Relaxed surfaces of Mg3ZnSe4 (P-43m)

Miller indices refer to the conventional cell with roughly a = 5.9 Å. A slab's termination, or an adsorbate's site, needn't be the most stable one. Unless it was free, the lattice is the bulk crystal's, which may come from another functional.

A (110) slab (9 Mg, 12 Se and 3 Zn atoms), relaxed in r2SCAN with the first 8 atoms held:
24
Lattice="5.8781 0 0 0 8.3128 0 0 0 24.7648" pbc="T T F"
Se 1.432 4.156 11.316
Se 1.432 0 11.424
Mg 2.939 2.078 11.37
Mg 2.939 6.235 11.37
Zn 0 0 13.448
Se 4.447 2.024 13.448
Mg 0 4.156 13.448
Se 4.447 6.288 13.448
Se 1.393 0 7.083
Se 1.244 4.156 7.111
Mg 2.57 2.113 7.623
Mg 2.57 6.199 7.623
Mg 0.022 0 9.228
Zn 0.043 4.156 9.229
Se 4.46 2.139 9.297
Se 4.46 6.174 9.297
Se 1.481 0 15.441
Mg 2.979 2.082 15.601
Se 1.459 4.156 15.555
Mg 2.979 6.231 15.601
Zn 5.471 4.156 17.099
Mg 5.559 0 17.194
Se 4.377 2.143 17.737
Se 4.377 6.17 17.737

A (210) slab (24 Mg, 32 Se and 8 Zn atoms), relaxed in r2SCAN with the first 24 atoms held:
64
Lattice="11.7561 0 0 0 13.1437 0 0 0 24.835" pbc="T T F"
Se 4.447 0.708 10.463
Se 10.325 0.708 10.463
Zn 0 2.629 11.103
Zn 5.878 2.629 11.103
Mg 2.939 9.201 11.103
Mg 8.817 9.201 11.103
Se 4.447 4.549 11.743
Se 10.325 4.549 11.743
Se 1.432 11.155 11.811
Se 7.31 11.155 11.811
Mg 2.939 0 12.417
Mg 8.817 0 12.417
Mg 0 6.572 12.417
Mg 5.878 6.572 12.417
Se 1.432 1.989 13.024
Se 7.31 1.989 13.024
Se 4.447 8.594 13.092
Se 10.325 8.594 13.092
Mg 2.939 3.943 13.732
Mg 8.817 3.943 13.732
Zn 0 10.515 13.732
Zn 5.878 10.515 13.732
Se 4.447 12.436 14.372
Se 10.325 12.436 14.372
Se 3.802 6.021 7.628
Mg 4.149 11.855 7.573
Se 6.673 12.509 7.6
Se 1.746 12.588 7.62
Se 10.408 6.162 7.68
Mg 1.113 5.796 7.969
Mg 8.159 1.069 8.85
Mg 2.638 1.388 8.84
Zn 5.241 7.51 8.838
Zn 11.089 8.006 8.963
Se 7.147 3.316 9.118
Se 1.282 3.434 9.141
Se 4.369 9.773 9.072
Se 10.126 10.092 9.094
Mg 8.863 5.143 9.612
Mg 0.149 11.842 9.652
Mg 3.067 5.139 9.853
Mg 5.925 11.694 9.854
Se 7.236 7.185 10.27
Se 1.373 7.248 10.354
Se 7.251 5.896 14.481
Se 1.358 5.958 14.565
Mg 0.047 1.45 14.981
Mg 8.945 8.005 14.982
Mg 6.027 1.301 15.183
Mg 2.985 8 15.223
Se 4.248 3.052 15.741
Se 7.16 9.71 15.694
Se 1.269 9.828 15.717
Se 10.247 3.371 15.763
Zn 5.211 5.138 15.872
Zn 11.119 5.634 15.997
Mg 8.516 11.755 15.995
Mg 2.281 12.074 15.985
Mg 6.992 7.347 16.866
Se 0.795 0.635 17.235
Se 7.624 0.555 17.215
Se 4.53 6.981 17.155
Se 9.68 7.123 17.207
Mg 10.027 1.289 17.262

A (331) slab (24 Mg, 32 Se and 8 Zn atoms), relaxed in r2SCAN with the first 27 atoms held:
64
Lattice="8.3128 0 0 4.1564 18.1174 0 0 0 24.1578" pbc="T T F"
Se 2.132 3.374 9.927
Se 6.181 3.374 9.927
Se 4.156 12.347 9.962
Zn 4.156 4.768 10.255
Mg 8.313 4.768 10.255
Mg 6.235 13.826 10.255
Mg 10.391 13.826 10.255
Se 8.313 18.093 11.206
Se 2.132 9.096 11.275
Se 6.181 9.096 11.275
Se 4.156 18.068 11.31
Mg 2.078 1.43 11.604
Mg 6.235 1.43 11.604
Zn 4.156 10.489 11.604
Mg 8.313 10.489 11.604
Se 4.156 5.697 12.554
Se 6.181 14.817 12.624
Se 10.445 14.817 12.624
Se 8.313 5.672 12.659
Mg 2.078 7.152 12.952
Mg 6.235 7.152 12.952
Zn 4.156 16.21 12.952
Mg 8.313 16.21 12.952
Se 4.156 11.418 13.903
Se 2.024 2.421 13.972
Se 6.288 2.421 13.972
Se 8.313 11.393 14.007
Se 4.156 0.698 7.068
Se 8.313 0.884 7.132
Se 6.311 9.958 7.146
Se 10.314 9.958 7.146
Mg 4.156 10.961 7.845
Mg 2.132 1.834 7.886
Mg 6.181 1.834 7.886
Zn 8.313 10.841 8.018
Se 6.268 15.621 8.536
Se 10.357 15.621 8.536
Zn 8.313 16.865 8.526
Se 4.156 6.489 8.597
Se 8.313 6.618 8.639
Mg 2.103 7.942 8.744
Mg 6.21 7.942 8.744
Mg 4.156 16.986 8.682
Se 8.313 12.367 9.973
Mg 4.156 3.818 14.285
Zn 8.313 3.843 14.319
Mg 6.222 12.883 14.311
Mg 10.404 12.883 14.311
Mg 2.083 0.227 15.052
Mg 6.229 0.227 15.052
Mg 4.156 9.296 15.087
Zn 8.313 9.324 15.072
Se 4.156 17.052 15.433
Se 2.001 8.073 15.502
Se 6.312 8.073 15.502
Se 8.313 17.021 15.535
Mg 2.026 5.713 16.47
Mg 6.287 5.713 16.47
Mg 4.156 14.804 16.54
Zn 8.313 14.761 16.463
Se 8.313 4.356 16.751
Se 4.156 4.537 16.778
Se 6.302 13.578 16.81
Se 10.324 13.578 16.81

A (211) slab (15 Mg, 20 Se and 5 Zn atoms), relaxed in r2SCAN with the first 12 atoms held:
40
Lattice="8.3128 0 0 0 10.1811 0 0 0 26.3495" pbc="T T F"
Mg 2.078 3.394 11.959
Mg 6.235 3.394 11.959
Se 2.024 5.961 11.99
Se 6.288 5.961 11.99
Se 4.156 9.355 13.097
Zn 0 6.787 13.159
Mg 4.156 6.787 13.159
Se 0 9.267 13.159
Mg 2.078 0 14.359
Mg 6.235 0 14.359
Se 2.132 2.567 14.39
Se 6.181 2.567 14.39
Se 2.039 2.778 7.04
Se 8.262 6.176 8.2
Se 4.188 6.253 8.199
Mg 3.895 3.875 8.35
Zn 0.528 3.976 8.43
Mg 2.086 1.444 9.085
Se 6.145 9.478 9.384
Mg 2.074 6.774 9.465
Mg 6.216 6.918 9.533
Se 2.09 9.309 9.784
Se 4.121 2.492 10.584
Se 0.047 2.556 10.553
Zn 4.281 9.966 10.738
Mg 8.131 10.045 10.755
Se 0.091 5.958 15.471
Zn 4.151 3.415 15.647
Mg 8.301 3.382 15.643
Se 4.127 5.919 15.596
Mg 6.296 6.832 16.451
Se 2.109 9.344 16.795
Se 6.322 9.352 16.868
Mg 2.061 6.725 17.027
Zn 0.121 0.348 17.402
Mg 4.18 0.419 17.534
Se 4.295 2.814 17.986
Se 8.187 2.548 18.052
Mg 2.037 3.742 18.693
Se 1.737 6.058 19.324

A (110) slab (18 Mg, 24 Se and 6 Zn atoms), relaxed in r2SCAN:
48
Lattice="8.3128 0 0 0 11.7561 0 0 0 26.8967" pbc="T T F"
Se 4.156 10.464 7.018
Se 0 10.213 7.097
Mg 2.155 9.263 7.743
Mg 6.158 9.263 7.743
Zn 4.156 0.234 8.962
Mg 0 0.124 9.061
Se 2.117 1.522 9.072
Se 6.196 1.522 9.072
Se 2.148 7.194 9.304
Se 6.165 7.194 9.304
Mg 0 5.98 9.823
Zn 4.156 6.058 9.964
Se 4.156 10.238 11.139
Mg 2.071 2.707 11.248
Mg 6.242 2.707 11.248
Se 0 10.272 11.272
Se 4.156 4.269 11.487
Mg 2.086 8.801 11.467
Mg 6.227 8.801 11.467
Se 0 4.251 11.575
Zn 0 11.623 13.315
Mg 4.156 11.616 13.27
Se 2.027 1.307 13.434
Se 6.286 1.307 13.434
Se 2.027 7.185 13.463
Se 6.286 7.185 13.463
Zn 0 5.745 13.582
Mg 4.156 5.738 13.627
Se 0 10.129 15.322
Mg 2.086 2.923 15.43
Mg 6.227 2.923 15.43
Se 4.156 10.147 15.41
Se 0 4.394 15.624
Mg 2.071 8.585 15.648
Mg 6.242 8.585 15.648
Se 4.156 4.36 15.757
Zn 4.156 0.18 16.932
Mg 0 0.102 17.073
Se 2.148 1.316 17.593
Se 6.165 1.316 17.593
Mg 0 6.002 17.835
Se 2.117 7.4 17.824
Se 6.196 7.4 17.824
Zn 4.156 6.112 17.935
Mg 2.155 3.385 19.154
Mg 6.158 3.385 19.154
Se 0 4.335 19.8
Se 4.156 4.586 19.879
